Relaxed structures from a DFT study of an O vacancy near the interface of SiO2 on GaN(1-100)

They can include metastable forms and reference structures, such as a clean host or a free molecule. Learned potentials proposed many of the starting structures, and made any amorphous part.

A periodic cell (Ga80H4N80O69Si35, charge +1, net moment 1 μB), relaxed in r2SCAN:
268
Lattice="12.7344 0 0 0 10.3688 0 -0.7418 0.9081 25.2844" pbc="T T T"
N 10.905 4.865 0.31
Ga 10.913 2.795 0.515
N 10.87 9.965 0.513
Ga 1.417 2.82 0.639
N 1.405 4.777 0.647
N 4.567 4.871 0.618
Ga 10.914 8.049 0.648
N 1.473 10.049 0.603
N 7.704 4.659 0.658
Ga 1.417 8.075 0.651
Ga 7.705 8.072 0.659
Ga 4.589 2.911 0.788
Ga 4.545 8.093 0.805
N 4.615 10.046 0.804
Ga 7.724 2.745 0.919
N 7.696 10.036 0.866
Ga 12.53 0.294 1.457
N 12.5 2.25 1.52
Ga 9.322 5.421 1.512
Ga 12.506 5.463 1.453
N 12.505 7.417 1.524
Ga 2.973 5.499 1.603
Ga 6.159 5.46 1.643
N 9.345 7.372 1.553
Ga 2.992 0.315 1.691
Ga 9.355 0.273 1.659
N 9.426 2.225 1.665
N 2.976 2.263 1.666
N 2.926 7.441 1.692
N 6.16 7.404 1.672
Ga 6.144 0.303 1.819
N 6.114 2.243 1.814
N 12.511 4.822 3.316
N 12.53 10.007 3.329
Ga 12.518 2.856 3.39
N 2.979 4.831 3.433
N 9.36 4.816 3.371
Ga 9.356 8.015 3.439
Ga 12.524 8.043 3.407
Ga 2.972 2.876 3.498
Ga 9.387 2.859 3.489
N 6.162 4.83 3.478
Ga 6.164 8.029 3.519
Ga 2.953 8.052 3.517
N 2.977 10.008 3.493
N 9.37 9.973 3.461
Ga 6.157 2.879 3.598
N 6.159 9.979 3.588
Ga 10.954 5.448 4.331
Ga 1.36 5.45 4.34
Ga 1.359 0.273 4.362
Ga 7.786 0.256 4.43
Ga 10.972 0.255 4.359
N 1.357 2.229 4.363
N 4.546 2.225 4.448
N 7.795 2.216 4.42
N 10.972 2.213 4.385
Ga 7.78 5.448 4.377
Ga 4.558 5.462 4.405
N 1.347 7.405 4.39
N 4.552 7.408 4.423
N 7.781 7.395 4.392
N 10.956 7.4 4.359
Ga 4.553 0.27 4.458
Ga 1.379 2.847 6.221
Ga 10.963 2.844 6.231
N 1.38 4.805 6.185
N 4.575 4.807 6.235
N 7.785 4.801 6.212
N 10.958 4.803 6.178
Ga 1.381 8.03 6.248
Ga 7.778 8.025 6.249
Ga 10.97 8.024 6.225
N 1.383 9.987 6.198
N 7.784 9.978 6.25
N 10.971 9.98 6.196
Ga 7.79 2.844 6.263
Ga 4.569 2.853 6.277
Ga 4.563 8.03 6.273
N 4.564 9.981 6.267
Ga 2.969 5.437 7.149
Ga 6.186 5.434 7.149
N 9.384 7.382 7.143
N -0.197 2.201 7.158
N 2.967 2.204 7.152
N 6.186 2.204 7.156
N 9.381 2.203 7.176
Ga -0.199 5.433 7.153
Ga 9.379 5.429 7.15
N -0.188 7.386 7.194
N 2.965 7.392 7.196
N 6.171 7.386 7.158
Ga -0.188 10.613 7.157
Ga 2.965 10.616 7.166
Ga 6.174 10.615 7.158
Ga 9.386 10.615 7.152
Ga -0.189 2.831 9
Ga 2.992 2.832 8.992
Ga 6.197 2.836 8.999
Ga 9.38 2.831 9.03
N -0.192 4.789 8.996
N 2.981 4.791 8.981
N 6.197 4.789 8.982
N 9.386 4.782 8.99
Ga 6.167 8.013 9.008
Ga 9.396 8.014 8.986
N -0.175 9.962 8.986
N 2.982 9.966 8.991
N 6.173 9.964 8.977
N 9.386 9.971 8.98
Ga -0.156 8.011 9.062
Ga 2.978 8.018 9.067
N 1.402 2.17 9.891
N 4.603 2.179 9.889
Ga 1.397 5.44 9.935
Ga 4.592 5.428 9.892
Ga 7.794 5.399 9.93
N 7.79 7.353 9.855
N 10.976 7.357 9.949
Ga 4.58 10.585 9.916
Ga 7.768 10.616 9.875
Ga 10.978 10.602 9.917
N 7.776 2.203 9.953
N 10.97 2.195 9.963
Ga 10.958 5.401 9.966
N 4.576 7.381 9.985
Ga 1.408 10.571 9.951
N 1.423 7.387 10.086
Ga 7.798 8.02 11.646
Ga 1.431 2.841 11.686
Ga 4.617 2.825 11.707
N 4.609 4.784 11.697
N 4.567 9.944 11.734
N 10.988 9.939 11.73
N 7.758 9.964 11.671
Ga 7.765 2.819 11.823
Ga 10.996 2.827 11.818
N 1.399 4.807 11.751
N 7.814 4.761 11.779
N 10.938 4.777 11.826
Ga 10.986 7.988 11.775
N 1.424 9.916 11.773
Ga 4.604 8.007 11.862
Ga 1.44 7.993 12.033
N 3.016 2.207 12.571
N 6.282 7.315 12.625
N 9.345 7.414 12.649
Ga 9.362 10.567 12.596
N -0.106 2.12 12.68
N 9.385 2.132 12.664
Ga 3.029 5.393 12.676
Ga 6.193 5.353 12.682
Ga -0.164 10.522 12.718
Ga 6.175 10.525 12.673
Ga 3.002 10.592 12.742
N 6.171 2.112 12.773
Ga -0.182 5.33 12.789
Ga 9.351 5.433 12.8
N -0.219 7.287 12.907
N 3.127 7.349 13.132
H 9.39 2.398 13.653
Si 3.008 2.852 14.217
O 3.01 4.44 14.188
O 6.112 4.372 14.215
O 6.107 9.524 14.201
O 9.199 9.765 14.196
H 2.92 10.248 14.217
Si 0.116 2.721 14.328
O -0.189 4.295 14.301
Si 6.395 7.952 14.272
Si 9.241 8.166 14.261
O -0.185 9.567 14.279
Si 5.897 2.799 14.403
Si 12.173 8.031 14.511
O 9.258 5.099 14.588
O 1.612 2.33 14.862
O 4.395 2.332 14.873
Si 3.657 7.451 14.923
O 7.852 7.611 14.914
O 10.625 7.724 14.945
O 5.237 7.054 14.963
O 11.836 1.804 15.184
O 6.854 2.165 15.545
O 0.179 7.298 15.739
O 3.712 8.888 15.723
O 2.88 6.425 15.9
Si 9.236 4.662 16.128
O 10.042 3.263 16.218
Si 11.182 2.22 16.594
O 7.783 4.269 16.731
Si 7.223 2.785 17.008
O 9.829 5.688 17.233
Si 0.105 7.556 17.349
Si 3.901 9.155 17.325
O 10.599 0.932 17.377
O -0.424 2.934 17.501
Si 2.776 6.401 17.531
O 0.483 9.119 17.486
O 2.832 10.323 17.687
O 8.187 1.748 17.767
O 5.996 2.963 18.033
O 1.215 6.538 17.959
O 3.564 7.728 18.03
O 5.297 9.585 18.055
O 3.434 5.108 18.248
O 11.45 7.381 18.154
Si 9.37 0.911 18.435
Si 1.428 10.006 18.429
Si 10.136 6.535 18.56
O 8.919 9.803 18.794
O 0.681 0.968 18.878
Si 0.329 2.529 18.872
O 1.637 3.408 18.941
O 8.831 7.37 19.048
Si 3.024 4.021 19.391
Si 5.664 2.554 19.558
O 4.082 2.832 19.636
O 1.754 9.11 19.716
Si 5.598 9.829 19.656
O 6.006 1.011 19.876
O 9.818 1.487 19.89
Si 8.469 8.709 19.875
Si 10.491 2.954 20.043
O 10.476 5.733 19.958
O 12.108 2.837 20.145
O 6.875 8.913 20.147
O 4.258 9.565 20.56
O 6.483 3.437 20.67
O 2.86 4.704 20.845
Si 2.852 8.778 20.832
O 3.237 7.231 20.859
O 8.055 5.539 21.101
O 5.312 5.718 21.199
Si 9.647 5.242 21.266
O 9.34 8.742 21.314
O 9.896 3.65 21.39
Si 6.633 4.824 21.484
Si 3.72 5.871 21.52
O 11.959 8.716 21.993
O 1.997 9.059 22.177
Si 10.45 9.077 22.451
O 10.295 5.886 22.64
Si 0.551 9.18 22.867
O 10.432 10.585 23.009
O 6.718 4.713 23.111
O 3.364 5.843 23.113
O 0.254 10.759 23.181
O 2.608 0.9 23.805
O 8.182 11.091 23.779
O 8.203 6.691 23.913
O 5.407 11.121 23.857
Si 9.793 6.538 24.019
O 10.231 8.169 23.967
Si 9.726 1.127 24.145
O 5.574 6.827 24.064
Si 1.072 1.266 24.242
Si 6.85 5.881 24.21
O 0.51 8.336 24.247
O 10.075 2.688 24.264
O 0.74 2.826 24.336
Si 3.987 6.659 24.351
H 6.977 8.771 24.435
Si 6.836 1.225 24.51
Si 4.003 1.333 24.473
O 4.036 2.93 24.522
O 3.454 8.149 24.521
O 6.939 2.797 24.633
H 0.711 6.055 24.977

A periodic cell (Ga80H4N80O69Si35, charge +1, net moment 1 μB), relaxed in r2SCAN:
268
Lattice="12.7344 0 0 0 10.3688 0 -0.7418 0.9081 25.2844" pbc="T T T"
N 10.928 4.79 0.353
N 10.981 9.95 0.352
Ga 10.961 2.818 0.563
N 4.6 4.867 0.613
Ga 10.971 7.988 0.581
N 1.543 10.04 0.622
Ga 1.456 2.824 0.666
N 7.736 4.633 0.654
N 1.434 4.775 0.659
Ga 7.777 8.034 0.65
Ga 1.445 8.055 0.666
Ga 4.639 2.903 0.772
Ga 4.59 8.085 0.811
N 4.675 10.036 0.783
N 7.773 10.009 0.816
Ga 7.785 2.716 0.882
Ga 12.582 0.274 1.437
N 12.549 2.224 1.536
Ga 9.366 5.406 1.507
Ga 12.519 5.462 1.454
Ga 9.431 0.242 1.606
Ga 6.203 5.444 1.637
Ga 3.006 5.49 1.605
N 9.392 7.362 1.577
N 12.556 7.416 1.565
Ga 3.058 0.307 1.696
N 9.471 2.186 1.665
N 3.032 2.257 1.665
N 2.971 7.432 1.693
N 6.21 7.392 1.661
Ga 6.216 0.282 1.785
N 6.174 2.222 1.785
N 12.542 4.807 3.324
N 12.563 9.996 3.318
Ga 12.555 2.843 3.399
N 3.009 4.821 3.435
N 9.389 4.795 3.373
Ga 9.396 7.994 3.431
Ga 12.558 8.029 3.414
N 9.421 9.957 3.424
Ga 9.421 2.838 3.484
Ga 3.013 2.868 3.498
N 6.193 4.814 3.473
Ga 2.987 8.04 3.519
Ga 6.206 8.014 3.508
N 3.019 9.998 3.493
Ga 6.2 2.862 3.577
N 6.204 9.966 3.562
Ga 11.007 0.242 4.349
Ga 1.387 5.441 4.34
Ga 10.982 5.433 4.331
Ga 7.833 0.24 4.406
Ga 1.393 0.262 4.353
Ga 4.599 0.259 4.446
N 1.397 2.218 4.367
N 4.59 2.214 4.441
N 7.83 2.2 4.417
N 11.005 2.199 4.39
Ga 7.813 5.434 4.371
Ga 4.59 5.45 4.399
N 1.385 7.396 4.402
N 4.591 7.398 4.417
N 7.815 7.382 4.394
N 10.989 7.385 4.372
Ga 1.402 2.838 6.223
Ga 10.986 2.835 6.232
N 1.398 4.796 6.189
N 4.594 4.798 6.232
N 7.806 4.79 6.211
N 10.978 4.792 6.183
Ga 7.803 8.014 6.244
Ga 10.992 8.014 6.226
N 1.403 9.98 6.195
N 7.811 9.969 6.235
N 10.992 9.971 6.192
Ga 4.594 2.843 6.271
Ga 7.815 2.833 6.257
Ga 1.403 8.022 6.25
Ga 4.586 8.021 6.266
N 4.589 9.973 6.259
Ga 2.986 5.429 7.146
Ga 6.205 5.426 7.139
Ga 9.399 5.421 7.149
N 9.404 7.375 7.15
Ga 6.199 10.607 7.146
Ga 9.407 10.607 7.147
N -0.174 2.194 7.167
N 2.99 2.197 7.158
N 6.209 2.195 7.153
N 9.404 2.195 7.182
Ga -0.181 5.426 7.154
N -0.166 7.38 7.203
N 2.988 7.385 7.198
N 6.192 7.379 7.154
Ga -0.169 10.606 7.155
Ga 2.986 10.609 7.159
Ga -0.182 2.828 9.009
Ga 2.994 2.826 8.998
Ga 6.207 2.83 8.991
Ga 9.394 2.827 9.035
N -0.185 4.785 9.001
N 2.984 4.785 8.983
N 6.204 4.784 8.973
N 9.398 4.778 8.993
Ga 6.174 8.009 8.999
Ga 9.405 8.01 8.987
N -0.17 9.959 8.99
N 2.984 9.963 8.99
N 6.181 9.96 8.969
N 9.395 9.969 8.982
Ga -0.149 8.007 9.065
Ga 2.984 8.014 9.064
N 1.402 2.169 9.918
N 4.613 2.174 9.886
Ga 1.4 5.435 9.938
Ga 4.6 5.425 9.876
Ga 7.799 5.397 9.917
N 7.793 7.35 9.853
Ga 4.585 10.581 9.907
Ga 7.772 10.614 9.868
Ga 10.984 10.604 9.922
N 7.784 2.2 9.951
N 10.982 2.197 9.988
Ga 10.966 5.399 9.971
N 4.582 7.378 9.979
N 10.982 7.356 9.96
Ga 1.41 10.568 9.956
N 1.429 7.384 10.095
Ga 7.781 8.022 11.64
Ga 1.409 2.836 11.72
Ga 4.616 2.822 11.698
N 4.609 4.78 11.679
N 4.557 9.943 11.729
N 10.984 9.949 11.74
N 7.745 9.965 11.667
Ga 7.764 2.819 11.814
Ga 10.996 2.832 11.848
N 1.383 4.803 11.76
N 7.81 4.761 11.765
N 10.939 4.783 11.841
Ga 10.976 7.999 11.782
N 1.41 9.923 11.786
Ga 4.592 8.005 11.851
Ga 1.428 7.997 12.036
N 3.016 2.212 12.574
Ga 3.025 5.387 12.647
N 6.264 7.314 12.622
N 9.327 7.426 12.645
Ga 9.348 10.569 12.591
N 9.376 2.135 12.674
Ga 6.187 5.354 12.663
Ga -0.173 10.532 12.739
Ga 6.164 10.52 12.672
Ga 2.998 10.597 12.744
N -0.129 2.13 12.78
N 6.175 2.108 12.771
Ga -0.187 5.348 12.806
Ga 9.339 5.448 12.778
N -0.234 7.308 12.931
N 3.103 7.336 13.115
H 9.362 2.398 13.664
Si 3.037 2.868 14.213
O 6.116 4.377 14.197
O 3.066 4.455 14.172
O 6.062 9.517 14.201
O 9.154 9.774 14.193
H 2.913 10.263 14.22
O -0.165 4.343 14.34
Si 6.353 7.945 14.272
Si 9.2 8.175 14.258
O -0.235 9.597 14.311
Si 0.143 2.771 14.419
Si 5.904 2.806 14.392
Si 12.129 8.055 14.53
O 9.219 5.137 14.565
O 4.411 2.328 14.87
O 1.655 2.376 14.892
Si 3.605 7.409 14.903
O 7.813 7.616 14.915
O 10.58 7.741 14.95
O 5.193 7.039 14.959
O 11.978 1.949 15.474
O 6.844 2.216 15.575
O 3.628 8.848 15.691
O 0.101 7.329 15.784
O 2.797 6.399 15.883
Si 9.163 4.719 16.103
O 9.966 3.316 16.205
O 7.688 4.393 16.699
Si 11.111 2.358 16.758
Si 7.114 2.925 17.017
O 9.779 5.721 17.213
Si 3.796 9.114 17.288
O 10.489 1.023 17.432
Si -0.011 7.579 17.391
Si 2.656 6.378 17.511
O 0.301 9.157 17.541
O 2.713 10.275 17.62
O 8.108 1.99 17.86
O 11.94 3.098 17.944
O 5.854 3.088 18.007
O 1.118 6.58 17.978
O 3.491 7.682 18.011
O 5.183 9.586 18
O 3.187 5.023 18.219
O 11.374 7.353 18.256
Si 9.216 1.007 18.415
Si 1.322 10.04 18.402
Si 10.057 6.477 18.598
O 8.694 9.879 18.555
O 0.641 1.06 18.778
O 8.778 7.38 19.049
Si 0.114 2.519 19.153
O 1.324 3.523 19.357
Si 2.843 4.007 19.446
Si 5.462 2.593 19.498
O 3.85 2.745 19.501
Si 5.486 9.865 19.589
Si 8.349 8.792 19.69
O 1.656 9.175 19.712
O 5.88 1.056 19.773
O 9.586 1.516 19.923
O 10.344 5.538 19.919
O 6.775 8.955 20.053
O 4.169 9.596 20.52
O 12.001 2.392 20.551
O 6.19 3.475 20.673
Si 2.761 8.825 20.821
O 2.989 4.71 20.882
O 3.126 7.268 20.86
O 9.32 9.05 21.026
Si 10.5 2.169 21.064
O 8.029 5.361 21.114
O 5.348 5.899 21.19
Si 9.624 5.11 21.314
Si 10.738 9.778 21.326
Si 6.537 4.83 21.494
Si 3.751 5.957 21.516
O 9.842 3.517 21.581
O 11.9 8.883 21.989
O 1.927 9.148 22.167
O 10.435 0.938 22.339
O 10.298 5.835 22.63
Si 0.5 9.232 22.908
O 6.583 4.707 23.122
O 3.414 5.891 23.108
O 0.188 10.805 23.272
O 8.305 11.064 23.692
O 2.639 0.906 23.794
O 5.478 11.117 23.827
O 8.244 6.601 23.875
Si 9.803 1.24 24.045
Si 9.853 6.539 24.039
O 5.62 6.871 24.108
Si 6.867 5.872 24.208
O 10.352 8.044 24.248
O 0.53 8.347 24.242
Si 1.119 1.278 24.284
O 10.134 2.779 24.257
O 0.789 2.838 24.355
Si 4.03 6.681 24.362
H 7.085 8.752 24.423
Si 6.934 1.184 24.46
Si 4.06 1.317 24.452
O 4.107 2.913 24.508
O 3.477 8.166 24.519
O 7.09 2.755 24.589
H 0.736 6.04 24.984

A periodic cell (Ga80H4N80O69Si35, charge +2), relaxed in HSE06:
268
Lattice="12.7344 0 0 0 10.3688 0 -0.7418 0.9081 25.2844" pbc="T T T"
N 10.919 4.869 0.31
Ga 10.918 2.8 0.55
N 4.581 4.869 0.646
N 10.872 9.983 0.561
N 1.477 10.066 0.609
Ga 1.424 2.83 0.651
N 7.718 4.67 0.674
N 1.413 4.787 0.66
Ga 1.427 8.092 0.673
Ga 7.711 8.075 0.684
Ga 10.922 8.071 0.718
Ga 4.598 2.909 0.803
Ga 4.553 8.093 0.814
N 4.625 10.048 0.812
Ga 7.729 2.747 0.926
N 7.705 10.037 0.882
Ga 12.542 0.31 1.484
N 12.509 2.262 1.533
Ga 9.328 5.429 1.536
Ga 12.521 5.474 1.472
N 12.519 7.428 1.545
Ga 2.98 5.506 1.619
N 9.351 7.376 1.576
Ga 3.002 0.321 1.699
Ga 9.351 0.287 1.69
N 9.425 2.237 1.682
N 2.982 2.268 1.669
Ga 6.165 5.466 1.666
N 2.935 7.449 1.7
N 6.165 7.408 1.684
Ga 6.149 0.306 1.829
N 6.124 2.246 1.82
N 12.507 4.83 3.324
N 12.53 10.013 3.343
Ga 12.518 2.864 3.403
N 2.978 4.835 3.441
N 9.359 4.822 3.383
Ga 12.53 8.05 3.43
Ga 2.972 2.88 3.502
Ga 9.381 2.865 3.506
N 6.162 4.831 3.489
Ga 6.161 8.033 3.532
Ga 9.351 8.021 3.465
Ga 2.957 8.058 3.527
N 2.975 10.013 3.496
N 9.365 9.978 3.48
Ga 6.156 2.881 3.605
N 6.157 9.982 3.594
Ga 1.361 5.455 4.346
Ga 10.951 5.454 4.341
Ga 1.36 0.277 4.369
Ga 7.779 0.259 4.443
Ga 10.969 0.261 4.371
N 1.356 2.234 4.361
N 4.545 2.227 4.446
N 7.79 2.219 4.425
N 10.968 2.218 4.386
Ga 4.556 5.464 4.413
Ga 7.775 5.451 4.39
N 1.351 7.409 4.397
N 4.552 7.41 4.429
N 7.775 7.397 4.402
N 10.955 7.405 4.367
Ga 4.55 0.273 4.463
Ga 1.369 2.849 6.216
Ga 10.948 2.847 6.23
N 1.37 4.807 6.184
N 4.567 4.807 6.238
N 7.771 4.801 6.218
N 10.944 4.805 6.18
Ga 10.96 8.027 6.233
N 1.373 9.989 6.2
N 10.958 9.982 6.201
Ga 7.775 2.845 6.265
Ga 4.559 2.853 6.275
Ga 1.375 8.033 6.253
Ga 4.556 8.031 6.279
Ga 7.766 8.025 6.259
N 4.554 9.981 6.269
N 7.77 9.977 6.256
N -0.209 2.202 7.143
N 2.955 2.204 7.139
Ga -0.211 5.436 7.145
Ga 2.96 5.438 7.145
N 9.373 7.382 7.146
N 6.172 2.203 7.154
N 9.365 2.203 7.167
Ga 6.173 5.433 7.156
Ga 9.364 5.429 7.151
N -0.196 7.389 7.192
N 2.957 7.392 7.196
N 6.16 7.384 7.164
Ga -0.2 10.615 7.154
Ga 2.954 10.616 7.164
Ga 6.161 10.613 7.162
Ga 9.371 10.615 7.152
Ga -0.215 2.833 8.977
Ga 2.969 2.831 8.972
Ga 6.172 2.832 8.993
Ga 9.349 2.828 9.016
N -0.212 4.791 8.982
N 2.966 4.79 8.973
N 6.177 4.786 8.989
N 9.359 4.78 8.988
Ga 6.152 8.008 9.012
Ga 9.377 8.012 8.986
N -0.196 9.963 8.98
N 2.962 9.965 8.987
N 6.154 9.959 8.979
N 9.362 9.968 8.977
Ga -0.173 8.014 9.055
Ga 2.966 8.018 9.063
N 1.375 2.17 9.86
N 4.573 2.175 9.87
N 7.748 2.197 9.945
N 10.942 2.192 9.928
Ga 1.38 5.446 9.907
Ga 4.571 5.425 9.891
Ga 7.773 5.393 9.935
Ga 10.936 5.404 9.943
N 7.775 7.347 9.861
N 10.96 7.359 9.943
Ga 1.386 10.573 9.937
Ga 4.559 10.58 9.909
Ga 7.747 10.609 9.874
Ga 10.954 10.6 9.902
N 4.559 7.376 9.985
N 1.407 7.391 10.078
Ga 1.385 2.853 11.64
Ga 4.561 2.82 11.678
N 1.372 4.818 11.716
N 4.577 4.778 11.7
Ga 7.782 8.005 11.651
N 4.539 9.932 11.727
N 10.957 9.937 11.716
N 7.734 9.951 11.672
Ga 7.718 2.808 11.809
Ga 10.945 2.83 11.764
N 7.789 4.751 11.794
N 10.914 4.78 11.797
Ga 10.965 7.99 11.764
N 1.393 9.918 11.763
Ga 4.588 7.997 11.857
Ga 1.423 7.999 12.013
N 2.954 2.204 12.53
N -0.165 2.132 12.615
N 9.345 2.123 12.628
N 6.264 7.296 12.623
Ga 9.335 10.559 12.588
N 6.101 2.102 12.732
Ga 6.161 5.33 12.688
Ga -0.203 5.358 12.733
Ga 2.992 5.388 12.664
N 9.337 7.389 12.655
Ga -0.197 10.527 12.69
Ga 6.144 10.512 12.66
Ga 2.972 10.591 12.722
Ga 9.344 5.407 12.794
N -0.234 7.312 12.901
N 3.114 7.342 13.129
H 9.376 2.406 13.606
Si 0.031 2.765 14.232
Si 2.894 2.837 14.17
O -0.183 4.345 14.245
O 6.068 4.331 14.223
O 2.89 4.422 14.163
O 6.107 9.509 14.188
O 9.202 9.745 14.188
H 2.903 10.25 14.205
Si 6.391 7.942 14.259
Si 9.239 8.152 14.253
O -0.244 9.602 14.276
Si 5.778 2.765 14.351
Si 12.158 8.057 14.501
O 9.388 4.915 14.576
O 1.491 2.29 14.785
O 4.275 2.333 14.833
Si 3.654 7.443 14.908
O 7.85 7.584 14.896
O 5.234 7.061 14.966
O 10.621 7.706 14.953
O 11.591 1.991 15.052
O 6.649 1.99 15.462
O 0.203 7.369 15.74
O 3.674 8.868 15.733
O 2.912 6.386 15.884
Si 9.312 4.628 16.137
Si 11.352 2.344 16.593
O 8.024 3.795 16.58
O 10.547 3.73 16.72
Si 7.21 2.462 16.885
O 9.286 5.901 17.175
O 0.046 2.616 17.273
Si 3.832 9.121 17.336
O 10.657 1.114 17.386
O 8.053 1.185 17.418
Si 0.104 7.441 17.354
Si 2.82 6.346 17.505
O 0.259 9.001 17.742
O 2.658 10.2 17.677
O 1.262 6.479 17.927
O 3.606 7.664 18.026
O 6.206 2.863 18.075
O 11.488 6.921 18.089
O 5.203 9.632 18.075
O 3.422 5.038 18.239
Si 9.353 1.088 18.329
Si 10.019 6.462 18.462
Si 1.331 9.889 18.549
Si 0.429 2.408 18.81
O 0.629 0.852 19.123
O 1.708 3.259 19.107
O 9.408 2.473 19.218
O 9.152 7.547 19.256
O 9.31 10.177 19.293
Si 3.077 3.982 19.422
Si 5.758 2.527 19.581
O 4.193 2.849 19.607
Si 5.635 9.818 19.647
O 11.957 3.016 19.739
O 10.19 5.202 19.721
O 1.819 8.998 19.773
O 6.041 0.986 19.93
Si 10.452 3.415 19.944
Si 8.644 8.894 20.023
O 7.021 8.983 20.008
O 4.35 9.482 20.604
O 6.534 3.406 20.723
O 2.888 4.663 20.869
O 3.259 7.191 20.943
Si 2.922 8.742 20.897
O 8.007 5.537 21.135
O 5.3 5.668 21.242
Si 9.543 5.203 21.379
O 9.971 3.646 21.471
Si 6.599 4.783 21.549
O 9.328 8.784 21.519
Si 3.716 5.823 21.585
O 11.991 8.738 22.036
O 2.056 9.086 22.214
O 10.291 5.972 22.589
Si 10.512 9.104 22.572
Si 0.605 9.207 22.892
O 10.498 10.614 23.1
O 6.746 4.7 23.158
O 3.366 5.792 23.17
O 0.301 10.785 23.17
O 2.626 0.929 23.824
O 8.208 11.086 23.802
O 8.223 6.68 23.901
O 5.426 11.123 23.871
Si 9.808 6.561 24.049
O 10.275 8.171 24.029
O 5.579 6.809 24.058
Si 9.734 1.144 24.206
Si 6.864 5.892 24.242
Si 1.091 1.287 24.257
O 10.069 2.705 24.296
O 0.744 2.843 24.343
O 0.545 8.366 24.263
Si 3.998 6.641 24.384
Si 6.854 1.218 24.529
Si 4.025 1.341 24.491
O 4.072 2.934 24.537
O 3.473 8.13 24.537
H 6.988 8.756 24.455
O 6.969 2.786 24.647
H 0.722 6.064 24.993
